Relaxed structures: In0.3125Ga0.6875As/In0.6875Ga0.3125P on In0.25Ga0.75As(001)

Each layer is strained to the substrate's lattice, and an alloy is one quasirandom cell.

Bulk In0.6875Ga0.3125P, strained in its (001) plane (5 Ga, 11 In and 16 P atoms), relaxed in r2SCAN+rVV10:
32
Lattice="8.1459 0 0 0 8.1459 0 0 0 11.4596" pbc="T T T"
In 4.091 4.09 0.63
In 8.128 4.092 0.627
Ga 4.094 8.128 0.634
In 8.13 8.125 0.632
P 2.151 0.001 2.026
P 2.037 4.07 2.091
P 6.11 4.078 2.122
P 5.999 8.134 2.057
In 2.078 2.032 3.582
In 6.07 2.03 3.591
In 2.081 6.112 3.573
In 6.072 6.112 3.582
P 0.003 2.026 5.042
P 8.141 6.12 5.011
P 4.086 6.009 5.133
P 4.071 2.141 5.164
Ga 4.088 4.095 6.542
In 8.126 4.091 6.531
In 4.091 8.131 6.525
In 8.123 8.129 6.524
P 2.142 4.173 7.913
P 6.105 0.002 8.048
P 5.999 4.073 7.993
P 2.035 8.047 7.967
In 2.069 2.04 9.311
Ga 6.068 2.033 9.32
Ga 2.074 6.112 9.304
Ga 6.075 6.114 9.312
P 0.003 6.097 10.543
P 8.042 2.046 10.624
P 4.168 1.938 10.739
P 4.074 6.203 10.658

A superlattice of the two layers (24 As, 21 Ga, 27 In and 24 P atoms), relaxed in r2SCAN:
96
Lattice="8.1459 0 0 0 8.1459 0 0 0 34.6451" pbc="T T T"
In 0.035 4.082 0.768
Ga 4.037 4.085 0.82
In 0.043 8.133 0.815
In 4.035 8.137 0.834
As 6.029 4.158 2.229
As 6.118 8.057 2.339
As 2.113 4.063 2.36
As 2.033 0.009 2.473
Ga 6.098 6.082 3.724
Ga 2.052 2.059 3.809
In 6.103 2.063 3.761
Ga 2.048 6.085 3.778
As 4.099 6.102 5.144
As 8.121 6.089 5.129
As 0.083 2.044 5.253
As 3.997 2.036 5.269
Ga 4.081 4.105 6.568
Ga 8.141 4.103 6.569
Ga 4.08 8.105 6.572
Ga 8.141 8.105 6.573
As 2.039 4.171 7.894
As 2.049 8.04 7.927
As 6.109 4.072 7.958
As 6.097 8.144 7.99
In 2.055 2.053 9.383
Ga 6.094 2.059 9.377
Ga 2.053 6.084 9.361
Ga 6.098 6.087 9.365
As 0.014 6.089 10.693
As 8.047 2.051 10.816
As 4.063 6.016 10.765
As 4.173 2.14 10.888
Ga 4.08 4.12 12.325
In 0.009 8.101 12.314
In 4.076 8.111 12.302
In 0.007 4.115 12.376
As 5.996 4.197 13.827
As 2.048 0.002 13.91
As 2.16 4.079 13.87
As 6.11 8.034 13.867
Ga 2.087 2.034 15.276
In 6.077 2.043 15.282
Ga 2.077 6.118 15.28
Ga 6.067 6.118 15.322
As 0.01 6.101 16.611
As 0.11 2.048 16.676
As 4.06 6.207 16.737
As 3.979 1.939 16.8
In 0.031 4.091 18.239
In 4.047 4.087 18.238
In 0.026 8.131 18.246
Ga 4.045 8.133 18.259
P 5.999 0.013 19.614
P 2.039 4.087 19.741
P 6.111 4.059 19.669
P 2.147 8.13 19.681
In 6.07 6.11 21.118
In 2.077 2.034 21.192
In 6.069 2.036 21.17
In 2.081 6.112 21.217
P 8.139 2.028 22.622
P 8.113 6.121 22.587
P 4.08 2.144 22.746
P 4.114 6.007 22.712
Ga 4.096 4.095 24.115
In 8.117 4.093 24.095
In 4.098 8.132 24.088
In 8.114 8.129 24.089
P 2.139 4.174 25.462
P 2.034 8.047 25.514
P 6.105 0.003 25.606
P 6.001 4.073 25.553
Ga 2.071 6.112 26.843
In 2.065 2.041 26.854
Ga 6.069 2.033 26.86
Ga 6.076 6.114 26.852
P -0.001 6.097 28.074
P 8.036 2.047 28.157
P 4.076 6.203 28.183
P 4.172 1.941 28.265
In 4.1 4.092 29.604
In 8.114 4.095 29.61
Ga 4.1 8.128 29.602
In 8.119 8.124 29.61
P 2.152 0.007 30.962
P 2.037 4.061 31.035
P 5.991 8.122 31.035
P 6.104 4.091 31.113
In 2.081 2.025 32.513
In 6.062 2.024 32.546
In 2.08 6.117 32.474
In 6.06 6.119 32.587
P 0.038 6.134 33.943
P 0.011 2.009 33.96
P 4.057 2.131 34.104
P 4.024 6.015 34.088
